Relaxed structures from a DFT study of these cases:
- an O vacancy with added S near the interface of amorphous HfO2 on amorphous InGaZn4O7
- an O vacancy near the interface of amorphous HfO2 on amorphous InGaZn4O7

They can include metastable forms and reference structures, such as a clean host or a free molecule. Learned potentials proposed many of the starting structures, and made any amorphous part.

A periodic cell (Ga11Hf40In11O156SZn44, charge +2), relaxed in HSE06:
263
Lattice="11 0 0 0 11 0 0 0 26.5684" pbc="T T T"
O 4.413 8.595 0.11
O 0.007 7.15 0.543
O 2.967 6.482 0.617
O 9.727 9.498 0.831
In 1.415 2.554 0.852
O 6.8 8.922 0.884
Zn 7.38 7.054 1.081
O 1.931 10.022 1.085
Zn 0.076 10.838 1.117
O 6.176 5.522 1.277
Zn 5.913 1.781 1.38
Zn 2.901 8.358 1.4
O 1.282 4.504 1.464
O 5.211 10.948 1.508
In 7.974 10.477 1.563
Zn 4.42 5.983 1.935
Zn 3.357 0.105 2.093
O 10.848 1.577 2.061
O 7.818 1.411 2.241
Zn 10.166 7.88 2.171
O 2.589 1.854 2.454
O 5.346 3.224 2.505
Zn 5.563 9.105 2.465
O 8.871 4.099 2.678
Zn 6.885 4.343 2.686
Ga 9.271 2.343 2.796
O 8.434 7.224 2.77
O 4.227 7.801 2.854
Zn 1.458 5.159 3.232
O 3.448 5.413 3.58
O 7.031 9.93 3.555
Zn 0.976 1.857 3.75
In 3.728 3.193 3.722
O 0.096 6.495 3.66
O 10.272 9.178 3.889
O 3.914 10.583 3.966
In 9.038 5.678 4.111
Zn 5.729 0.177 4.379
Zn 8.23 8.695 4.442
O 9.941 1.876 4.524
O 1.729 3.526 4.455
Ga 3.564 7.062 4.535
O 2.156 8.383 4.52
O 7.074 4.866 4.597
Zn 10.134 10.939 4.744
Ga 0.383 7.938 4.773
O 5.013 2.063 5.015
O 1.249 0.322 5.12
Ga 2.699 10.046 5.173
Zn 6.373 3.348 5.504
O 8.276 7.186 5.656
O 4.924 7.277 5.812
O 10.025 4.939 5.866
Zn 1.044 4.66 5.967
Zn 9.54 3.049 6.122
Zn 6.593 6.136 6.067
O 8.84 10.376 6.066
O 2.316 6.129 6.2
O 5.945 10.803 6.366
O 0.049 7.942 6.573
Ga 1.163 1.335 6.699
O 7.742 2.392 6.714
Zn 4.668 1.306 6.762
Ga 7.628 0.48 6.912
O 5.369 4.51 6.871
Zn 5.248 8.956 6.881
O 3.215 9.5 6.893
O 0.457 2.987 7.005
Zn 4.014 5.825 7.139
In 9.436 6.545 7.33
O 2.844 1.125 7.428
Zn 10.101 9.552 7.356
Zn 1.905 7.688 7.551
O 0.072 0.252 7.714
O 7.588 5.573 8.016
O 5.22 2.04 8.506
In 6.526 3.716 8.471
O 6.21 8.331 8.464
Ga 2.636 10.439 8.538
O 7.666 0.233 8.707
O 10.642 5.553 8.742
O 3.484 6.921 8.706
O 9.338 8.365 8.737
Zn 0.415 3.777 8.861
O 1.437 9.061 8.931
Zn 3.33 2.289 9.139
Ga 0.154 0.848 9.464
O 2.274 3.877 9.581
Zn 5.726 0.55 9.67
In 6.711 6.538 9.665
O 4.143 10.318 9.665
O 1.951 0.786 9.829
O 10.313 2.423 9.819
Zn 4.54 8.408 9.752
In 7.698 9.379 9.839
O 5.325 4.955 10.061
Zn 8.371 1.409 10.33
In 3.305 5.659 10.343
In 10.845 8.875 10.303
O 7.322 3.113 10.414
O 10.055 10.808 10.437
Ga 10.204 5.905 10.466
O 8.383 6.104 10.908
O 6.232 8.14 10.991
O 7.016 0.068 11.072
O 4.048 2.071 11.1
O 0.461 7.084 11.142
Zn 5.567 3.322 11.402
Zn 2.388 3.15 11.527
O 3.767 7.473 11.52
O 8.97 8.795 11.496
O 10.403 4.484 11.636
In 3.124 0.224 11.677
Zn 8.366 4.267 11.685
Zn 10.629 2.554 11.834
O 2.405 4.99 12.136
O 1.546 9.886 12.075
Zn 2.041 8.016 12.162
Zn 9.314 10.537 12.327
O 9.155 1.499 12.569
O 1.295 1.94 12.563
Zn 8.276 7.38 12.596
Ga 5.162 8.193 12.609
O 4.665 10.055 12.649
Zn 6.458 10.872 12.902
Zn 0.491 5.602 12.967
O 5.052 3.96 13.18
O 7.93 4.098 13.535
O 6.478 7.032 13.456
O 6.552 1.662 13.689
Zn 3.43 5.031 13.733
O 9.693 6.41 13.806
O 1.546 7.208 13.826
Zn 0.916 10.442 13.827
O 3.34 1.113 13.897
Zn 6.358 5.128 13.908
Ga 8.309 2.303 14.047
O 7.283 9.504 14.04
O 10.088 9.724 13.954
O 0.572 3.974 14.194
Zn 10.737 7.922 14.465
Hf 1.651 2.259 14.617
O 4.502 8.312 14.576
Zn 3.998 10.316 14.624
Hf 4.911 2.272 14.654
O 3.221 3.425 14.903
S 10.245 3.595 15.119
O 2.175 9.647 15.146
O 0.766 0.691 15.395
O 3.397 5.82 15.498
Hf 6.384 7.906 15.493
Hf 8.662 9.994 15.47
O 8.507 1.078 15.618
Hf 8.908 5.688 15.595
Hf 2.575 7.659 15.603
O 6.866 5.832 15.778
O 8.552 7.787 15.771
O 4.983 0.633 15.951
O 5.273 3.531 16.212
O 0.63 7.399 16.205
O 8.175 3.779 16.379
O 6.877 9.642 16.596
O 10.259 9.592 16.622
O 1.701 3.185 16.73
Hf 3.324 4.368 16.92
O 5.165 7.376 17.004
Hf 1.222 10.366 16.967
Hf 8.896 2.112 17.423
O 2.631 8.769 17.426
Hf 6.55 4.576 17.5
O 9.677 5.906 17.485
Hf 5.935 0.091 17.588
Hf 10.402 7.794 17.746
O 2.191 0.758 17.909
O 10.472 0.857 18.011
O 2.869 6.072 18.166
O 7.803 0.589 18.399
Hf 1.022 2.268 18.425
O 10.206 3.333 18.443
O 4.801 4.286 18.474
Hf 4.046 7.801 18.503
O 7.579 3.199 18.684
O 4.881 9.848 18.697
O 7.421 5.889 18.828
O 8.758 8.65 18.761
O 0.314 9.48 18.778
O 5.265 1.514 19.168
O 2.353 3.726 19.154
Hf 9.119 4.846 19.343
O 0.536 7.063 19.39
Hf 9.538 10.514 19.464
O 5.609 7.51 19.866
Hf 1.864 5.595 20.007
Hf 4.189 3.2 20.082
Hf 7.657 7.719 20.183
O 2.509 10.33 20.313
O 2.957 7.515 20.434
Hf 4.444 10.917 20.39
O 9.129 1.251 20.549
O 0.884 1.91 20.468
Hf 7.238 2.019 20.504
Hf 1.196 8.771 20.497
O 10.945 4.682 20.614
O 9.013 6.414 20.786
O 8.57 3.728 20.969
O 10.935 10.371 21.037
O 5.892 3.485 21.056
O 3.535 4.91 21.129
O 8.511 9.516 21.105
O 6.342 0.299 21.165
O 3.514 1.546 21.221
Hf 10.31 2.686 21.462
Hf 4.774 7.45 21.721
Hf 1.724 0.569 21.848
O 4.703 9.503 21.863
O 10.864 7.926 22.078
O 6.792 8.059 22.125
O 1.419 5.962 22.249
Hf 10.239 5.84 22.347
O 1.781 9.478 22.526
O 5.81 5.924 22.614
O 7.454 2.241 22.668
O 10.937 1.182 22.822
Hf 9.886 9.806 22.775
Hf 6.557 10.07 22.757
Hf 6.65 4.1 22.909
O 1.901 3.186 23.021
O 10.413 3.883 23.128
Hf 3.024 4.721 23.116
O 3.532 7.172 23.307
O 8.355 5.515 23.351
Hf 1.49 7.728 23.47
O 8.314 10.861 23.491
O 4.703 3.544 23.619
O 8.83 8.328 23.825
O 2.301 0.762 23.873
O 5.727 0.465 24.148
Hf 7.17 7.074 24.079
Hf 0.6 2.383 24.458
O 10.97 6.669 24.512
O 5.992 8.802 24.467
Hf 7.736 1.492 24.622
O 0.021 9.536 24.562
Hf 4.077 1.907 24.785
Zn 9.262 4.107 24.841
O 9.566 2.042 24.948
O 7.324 3.62 24.886
O 2.507 5.619 24.877
O 5.655 6.1 25.219
O 2.263 8.418 25.215
Hf 3.957 7.13 25.425
Hf 1.947 10.416 25.412
O 2.467 2.788 25.627
Hf 9.894 8.096 25.622
O 0.069 4.021 25.728
O 3.78 0.108 25.834
O 8.254 6.969 25.886
Hf 5.604 10.135 26.047
O 0.742 0.908 26.105
O 5.295 2.536 26.218
Zn 5.998 4.388 26.193
O 7.32 0.308 26.252
Hf 1.108 5.644 26.375

A periodic cell (Ga11Hf40In11O156SZn44, charge +1, net moment 1 μB), relaxed in HSE06:
263
Lattice="11 0 0 0 11 0 0 0 26.5684" pbc="T T T"
O 4.383 8.582 0.18
O 10.95 7.086 0.534
O 2.958 6.446 0.644
O 9.726 9.469 0.834
In 1.472 2.474 0.858
O 6.771 8.931 0.929
Zn 0.189 10.745 1.047
Zn 7.352 7.067 1.113
O 6.178 5.515 1.299
Zn 5.912 1.762 1.43
O 1.284 4.439 1.467
Zn 2.863 8.33 1.488
O 1.867 9.927 1.543
O 5.159 10.953 1.51
In 7.996 10.47 1.558
O 10.877 1.546 2.004
Zn 4.438 6.004 1.976
Zn 3.324 0.038 2.195
O 7.842 1.406 2.227
Zn 10.193 7.895 2.18
O 2.636 1.844 2.474
Zn 5.542 9.118 2.536
O 5.403 3.206 2.564
Ga 9.313 2.335 2.745
O 8.901 4.095 2.677
Zn 6.92 4.343 2.699
O 8.449 7.222 2.772
O 4.24 7.774 2.898
Zn 1.494 5.154 3.207
O 3.474 5.386 3.599
O 7.06 9.948 3.571
Zn 0.992 1.829 3.719
In 3.754 3.189 3.733
O 0.132 6.496 3.654
O 10.266 9.157 3.914
O 4 10.565 4.035
In 9.058 5.68 4.113
Zn 5.793 0.197 4.438
O 1.741 3.507 4.423
Zn 8.228 8.655 4.407
O 9.966 1.865 4.481
O 7.102 4.876 4.611
Ga 3.604 7.009 4.63
O 2.194 8.352 4.575
Zn 10.15 10.929 4.726
Ga 0.415 7.942 4.776
O 5.044 2.072 5.042
O 1.283 0.302 5.104
Ga 2.734 10.021 5.179
Zn 6.393 3.366 5.509
O 8.303 7.188 5.657
O 5.047 7.382 5.72
Zn 1.062 4.67 5.888
O 10.061 4.952 5.851
Zn 9.583 3.049 6.088
Zn 6.54 6.152 6.068
O 8.92 10.433 6.129
O 2.396 6.088 6.178
O 6.009 10.842 6.423
O 0.114 7.949 6.589
Ga 1.215 1.344 6.66
O 7.789 2.425 6.738
Zn 4.704 1.338 6.793
Zn 5.307 8.956 6.837
O 0.477 2.984 6.916
O 5.393 4.513 6.894
O 3.244 9.498 6.91
Ga 7.692 0.514 6.954
In 9.485 6.573 7.304
O 2.883 1.143 7.414
Zn 3.744 5.351 7.409
Zn 10.188 9.575 7.377
Zn 2.012 7.704 7.553
O 0.185 0.263 7.742
O 7.654 5.565 7.983
O 5.268 2.068 8.531
In 6.613 3.709 8.452
O 6.27 8.38 8.452
Ga 2.658 10.48 8.501
Zn 0.652 3.923 8.698
O 10.727 5.634 8.717
O 3.525 6.914 8.699
O 7.725 0.287 8.761
O 9.4 8.416 8.771
O 2.615 4.19 8.879
O 1.502 9.085 8.963
Zn 3.336 2.405 9.192
Ga 0.252 0.953 9.459
Zn 5.783 0.536 9.585
In 6.764 6.556 9.586
O 4.199 10.3 9.622
Zn 4.566 8.364 9.657
O 2.055 0.827 9.835
O 10.664 2.629 9.761
In 7.745 9.409 9.855
O 5.396 4.988 10.054
In 3.353 5.605 10.347
In 10.912 8.977 10.328
O 7.388 3.19 10.447
Ga 10.257 5.984 10.427
Zn 8.289 1.413 10.481
O 10.137 10.95 10.454
O 8.444 6.193 10.848
O 6.343 8.099 10.964
O 6.94 0.076 11.099
O 4.021 2.214 11.058
O 0.526 7.142 11.152
Zn 5.567 3.401 11.351
O 3.802 7.437 11.449
In 3.331 0.111 11.517
O 9.042 8.939 11.512
Zn 10.701 2.703 11.707
Zn 8.419 4.406 11.684
O 10.455 4.63 11.69
O 2.475 4.826 12.084
Zn 2.173 8.161 12.147
O 1.585 9.982 12.055
O 9.097 1.641 12.37
Zn 2.702 2.798 12.404
Zn 9.485 10.66 12.37
Zn 8.212 7.524 12.529
Ga 5.216 8.103 12.52
O 4.768 9.91 12.561
Zn 0.78 5.759 12.755
O 0.98 2.013 12.916
Zn 6.464 10.886 12.955
O 5.064 3.954 13.209
O 3.66 1.007 13.445
O 6.461 6.975 13.416
O 8.114 4.246 13.593
Zn 3.386 4.963 13.822
O 9.505 6.704 13.802
O 1.648 7.359 13.788
Zn 1.029 10.607 13.835
O 6.626 1.692 13.854
Ga 8.343 2.422 13.905
Zn 6.384 5.088 13.934
O 7.213 9.431 14.065
O 10.1 9.894 14.052
Zn 10.834 8.022 14.36
O 2.842 3.148 14.488
O 4.443 8.225 14.461
Zn 4.033 10.336 14.516
Hf 4.774 2.23 14.631
Hf 0.917 2.498 14.907
S 0.176 4.926 14.854
O 9.736 2.186 15.134
O 2.29 9.708 15.154
O 0.909 0.686 15.528
O 3.056 5.699 15.54
Hf 6.218 7.856 15.46
Hf 8.858 5.801 15.553
Hf 2.711 7.719 15.647
Hf 8.527 9.896 15.565
O 6.753 5.869 15.789
O 4.867 0.65 15.926
O 8.522 7.822 15.963
O 4.957 3.655 16.122
O 0.674 7.789 16.19
O 7.806 0.657 16.311
O 8.196 3.956 16.298
O 6.648 9.423 16.653
O 10.142 9.779 16.731
O 1.608 3.202 16.78
O 4.754 7.36 16.815
Hf 1.223 10.292 16.982
Hf 8.936 2.197 17.07
Hf 3.204 4.428 17.109
Hf 6.516 4.426 17.445
O 9.749 5.974 17.392
Hf 6.054 0.127 17.521
O 2.617 8.807 17.511
Hf 10.312 7.887 17.673
O 1.982 0.724 18.071
O 10.226 0.974 18.18
O 7.264 2.683 18.224
O 10.216 3.469 18.18
O 2.82 6.083 18.277
O 4.768 4.26 18.511
Hf 4.041 7.876 18.547
Hf 0.874 2.266 18.564
O 7.467 5.615 18.743
O 4.862 9.847 18.715
O 8.728 8.566 18.835
O 0.265 9.463 18.788
O 7.553 0.18 18.932
O 5.144 1.481 19.166
O 2.288 3.723 19.201
Hf 9.348 4.987 19.248
O 0.422 7.003 19.383
Hf 9.409 10.517 19.496
O 5.624 7.42 19.844
Hf 4.181 3.178 20.119
Hf 1.812 5.59 20.089
Hf 7.197 1.866 20.257
Hf 7.641 7.731 20.292
O 8.56 3.528 20.416
Hf 4.382 10.916 20.373
O 2.895 7.535 20.453
Hf 1.098 8.741 20.456
O 2.442 10.263 20.463
O 0.617 1.965 20.566
O 10.892 4.693 20.688
O 8.989 1.036 20.783
O 8.94 6.377 20.874
O 3.349 1.573 21.118
O 5.911 3.331 21.088
O 10.922 10.328 21.097
O 3.546 4.937 21.159
O 8.452 9.431 21.192
O 6.146 0.446 21.354
Hf 9.964 2.631 21.608
Hf 4.736 7.373 21.705
Hf 1.604 0.633 21.814
O 4.678 9.437 21.809
O 10.925 7.957 22.094
O 6.702 8.026 22.188
O 1.413 5.966 22.256
Hf 10.207 5.862 22.428
O 5.773 5.851 22.618
O 7.877 2.457 22.677
Hf 9.819 9.816 22.81
Hf 6.435 10.081 22.801
O 10.862 1.133 22.944
Hf 6.578 4.022 22.936
O 1.752 9.644 22.93
O 1.787 3.309 23.026
Hf 3.012 4.726 23.149
O 10.306 3.913 23.164
O 3.533 7.206 23.324
O 8.278 5.471 23.389
Hf 1.49 7.672 23.516
O 8.225 10.845 23.509
O 4.648 3.472 23.616
O 2.36 0.981 23.742
O 8.796 8.258 23.806
Hf 7.103 7.047 24.095
O 5.707 0.54 24.184
Hf 0.578 2.446 24.48
O 10.92 6.663 24.471
O 5.932 8.82 24.517
O 10.847 9.559 24.64
Hf 7.776 1.474 24.659
Hf 4.059 1.879 24.846
O 7.213 3.554 24.933
Zn 9.168 4.106 24.877
O 2.432 5.692 24.857
Hf 1.863 10.41 24.948
O 9.56 2.053 25.081
O 5.58 6.075 25.229
O 2.188 8.409 25.277
Hf 3.916 7.159 25.479
O 2.422 2.858 25.623
Hf 9.838 8.067 25.64
O 3.666 0.003 25.726
O 0.006 4.062 25.722
O 8.181 6.96 25.898
O 0.833 0.827 26.015
Hf 5.534 10.138 26.111
Zn 5.933 4.374 26.246
O 7.289 0.303 26.269
O 5.177 2.545 26.328
Hf 1.093 5.606 26.418

A periodic cell (Ga11Hf40In11O156SZn44), relaxed in HSE06:
263
Lattice="11 0 0 0 11 0 0 0 26.5684" pbc="T T T"
O 4.399 8.579 0.17
O 10.953 7.077 0.542
O 2.955 6.449 0.656
In 1.473 2.474 0.831
O 9.73 9.463 0.833
O 6.789 8.918 0.904
Zn 0.194 10.738 1.031
Zn 7.349 7.05 1.098
O 6.176 5.5 1.308
Zn 5.917 1.739 1.406
O 1.296 4.434 1.464
Zn 2.864 8.329 1.471
In 7.998 10.463 1.549
O 5.164 10.932 1.494
O 1.864 9.919 1.558
O 10.879 1.544 1.991
Zn 4.439 6.004 1.972
Zn 3.333 0.032 2.173
O 7.846 1.393 2.237
Zn 10.19 7.89 2.169
O 2.64 1.837 2.45
Zn 5.538 9.112 2.487
O 5.417 3.171 2.569
Ga 9.317 2.329 2.733
O 8.899 4.087 2.672
Zn 6.918 4.323 2.695
O 8.448 7.213 2.763
O 4.244 7.769 2.903
Zn 1.507 5.15 3.199
O 3.486 5.372 3.596
O 7.052 9.934 3.557
Zn 0.999 1.811 3.69
In 3.756 3.169 3.718
O 0.132 6.482 3.654
O 10.258 9.15 3.905
O 3.992 10.563 4.024
In 9.048 5.674 4.103
Zn 5.787 0.173 4.427
O 1.742 3.486 4.411
Zn 8.214 8.636 4.376
O 9.964 1.858 4.472
O 7.094 4.865 4.609
Ga 3.604 7 4.629
O 2.193 8.346 4.583
Zn 10.134 10.924 4.71
Ga 0.412 7.938 4.76
O 5.043 2.043 5.033
O 1.276 0.29 5.081
Ga 2.736 10.018 5.175
Zn 6.38 3.348 5.492
O 8.293 7.191 5.643
O 5.038 7.366 5.747
O 10.03 4.94 5.84
Zn 1.025 4.656 5.852
Zn 9.558 3.035 6.071
O 2.366 6.063 6.127
Zn 6.531 6.127 6.077
O 8.906 10.447 6.122
O 5.999 10.812 6.424
Ga 1.203 1.35 6.621
O 0.092 7.953 6.571
O 7.771 2.413 6.735
Zn 4.695 1.327 6.787
O 0.452 2.979 6.894
O 5.351 4.465 6.872
Zn 5.297 8.947 6.852
O 3.256 9.514 6.908
Ga 7.672 0.507 6.958
In 9.455 6.57 7.298
O 2.866 1.151 7.383
Zn 3.696 5.299 7.361
Zn 10.17 9.586 7.361
Zn 1.914 7.658 7.532
O 0.181 0.27 7.715
O 7.584 5.596 7.924
In 6.578 3.711 8.443
O 5.246 2.048 8.53
Ga 2.626 10.508 8.48
O 3.404 6.851 8.633
O 6.149 8.373 8.597
Zn 0.651 3.935 8.665
O 10.775 5.666 8.656
O 9.364 8.433 8.74
O 7.674 0.266 8.765
O 2.613 4.157 8.849
O 1.497 9.091 8.93
Zn 3.318 2.378 9.201
Ga 0.24 0.995 9.421
Zn 4.337 8.345 9.497
Zn 5.753 0.515 9.591
In 6.775 6.549 9.619
O 4.156 10.297 9.634
O 2.036 0.833 9.814
O 10.706 2.671 9.776
In 7.759 9.416 9.882
O 5.375 5.002 10.04
In 3.313 5.566 10.319
In 10.912 9.021 10.301
O 10.093 0.009 10.386
O 7.37 3.178 10.411
Ga 10.309 5.989 10.391
Zn 8.26 1.405 10.494
O 8.5 6.115 10.705
O 6.896 0.049 11.122
O 4.006 2.186 11.062
O 0.56 7.167 11.071
O 6.624 8 11.175
Zn 5.575 3.372 11.329
O 3.779 7.491 11.29
O 9.124 9.01 11.491
In 3.318 0.092 11.552
Zn 10.764 2.708 11.739
Zn 8.459 4.431 11.665
O 10.505 4.632 11.65
Zn 2.104 8.163 12.037
O 1.539 10.011 12.013
O 2.508 4.837 12.098
O 9.121 1.681 12.345
Zn 9.516 10.728 12.348
Ga 5.199 8.079 12.366
Zn 2.744 2.792 12.467
Zn 8.094 7.828 12.648
O 4.702 9.81 12.638
Zn 0.735 5.65 12.844
O 1.011 1.962 12.995
Zn 6.417 10.819 12.99
O 5.1 3.902 13.163
O 3.733 1.002 13.465
O 8.113 4.23 13.547
O 5.904 6.933 13.588
O 9.317 6.838 13.741
O 1.545 7.411 13.691
Zn 3.485 5.009 13.804
Zn 0.963 10.808 13.809
O 6.662 1.633 13.858
Ga 8.365 2.422 13.906
Zn 6.4 5.073 13.919
O 7.28 9.306 13.99
O 10.071 10.008 14.064
Zn 10.709 8.101 14.246
O 2.899 3.2 14.508
Hf 4.838 2.265 14.646
Zn 3.962 10.4 14.686
Hf 0.947 2.621 14.996
S 0.293 4.99 14.968
O 4.358 8.495 15.064
O 2.121 9.794 15.068
O 9.721 2.239 15.162
Hf 8.974 5.803 15.497
O 3.266 5.859 15.494
Hf 2.488 7.756 15.511
Hf 6.151 7.796 15.573
Hf 8.486 9.94 15.582
O 0.861 0.811 15.654
O 6.909 5.87 15.67
O 4.841 0.743 15.998
O 5.072 3.76 16.054
O 8.621 7.861 16.06
O 0.539 7.974 16.141
O 7.769 0.718 16.315
O 8.232 4.03 16.364
O 6.656 9.465 16.618
O 10.032 9.917 16.812
O 1.816 3.142 16.853
Hf 3.299 4.492 17.025
Hf 1.173 10.279 16.951
Hf 8.916 2.252 17.108
O 5.253 6.93 17.204
O 9.772 5.992 17.405
O 2.686 8.728 17.389
Hf 6.041 0.147 17.54
Hf 6.546 4.639 17.451
Hf 10.183 7.932 17.636
O 1.969 0.63 18.124
O 10.306 3.499 18.165
O 10.207 1.032 18.253
O 7.274 2.816 18.265
O 2.813 6.052 18.263
O 4.781 4.221 18.473
Hf 4.072 7.787 18.508
Hf 0.932 2.24 18.56
O 4.877 9.81 18.703
O 7.543 5.745 18.84
O 0.269 9.415 18.756
O 7.569 0.246 18.913
O 8.703 8.604 18.905
O 5.152 1.464 19.161
O 2.289 3.694 19.307
Hf 9.442 5.012 19.251
O 0.394 6.94 19.41
Hf 9.412 10.552 19.484
O 5.606 7.392 19.893
Hf 4.185 3.161 20.095
Hf 1.828 5.565 20.098
Hf 7.213 1.904 20.246
Hf 7.624 7.643 20.283
O 8.606 3.539 20.416
O 2.902 7.515 20.423
Hf 1.087 8.695 20.423
Hf 4.397 10.876 20.369
O 2.452 10.212 20.482
O 0.635 1.928 20.57
O 10.919 4.655 20.729
O 8.989 1.035 20.807
O 8.985 6.369 20.917
O 3.368 1.538 21.108
O 5.916 3.341 21.085
O 10.911 10.289 21.072
O 3.586 4.957 21.171
O 6.165 0.436 21.335
O 8.365 9.452 21.262
Hf 9.995 2.622 21.595
Hf 4.727 7.348 21.717
Hf 1.623 0.602 21.8
O 4.721 9.414 21.807
O 10.935 7.947 22.104
O 6.713 7.951 22.186
O 1.433 5.963 22.272
Hf 10.227 5.837 22.444
O 7.882 2.451 22.681
O 5.748 5.826 22.674
Hf 6.546 10.027 22.711
Hf 9.83 9.801 22.799
O 10.882 1.102 22.943
Hf 6.585 4.005 22.938
O 1.757 9.639 22.947
O 1.803 3.306 23.013
Hf 3.035 4.714 23.149
O 10.322 3.882 23.182
O 8.287 5.444 23.399
O 3.529 7.222 23.35
Hf 1.491 7.672 23.522
O 8.264 10.833 23.547
O 4.659 3.448 23.613
O 2.374 0.972 23.734
O 8.804 8.236 23.811
Hf 7.108 7.021 24.102
O 5.738 0.533 24.18
Hf 0.59 2.433 24.46
O 10.935 6.643 24.491
O 5.984 8.816 24.493
Hf 7.778 1.462 24.649
O 10.854 9.538 24.642
Hf 4.08 1.848 24.822
O 7.211 3.543 24.943
Zn 9.173 4.078 24.883
O 2.454 5.665 24.871
Hf 1.868 10.4 24.942
O 9.567 2.043 25.084
O 5.584 6.078 25.265
O 2.178 8.397 25.298
Hf 3.914 7.149 25.483
O 2.433 2.834 25.603
Hf 9.842 8.053 25.637
O 0.021 4.04 25.735
O 3.68 10.977 25.71
O 8.198 6.927 25.904
O 0.84 0.812 26.012
Hf 5.559 10.128 26.059
Zn 5.924 4.358 26.244
O 7.287 0.315 26.284
O 5.161 2.538 26.33
Hf 1.094 5.6 26.409
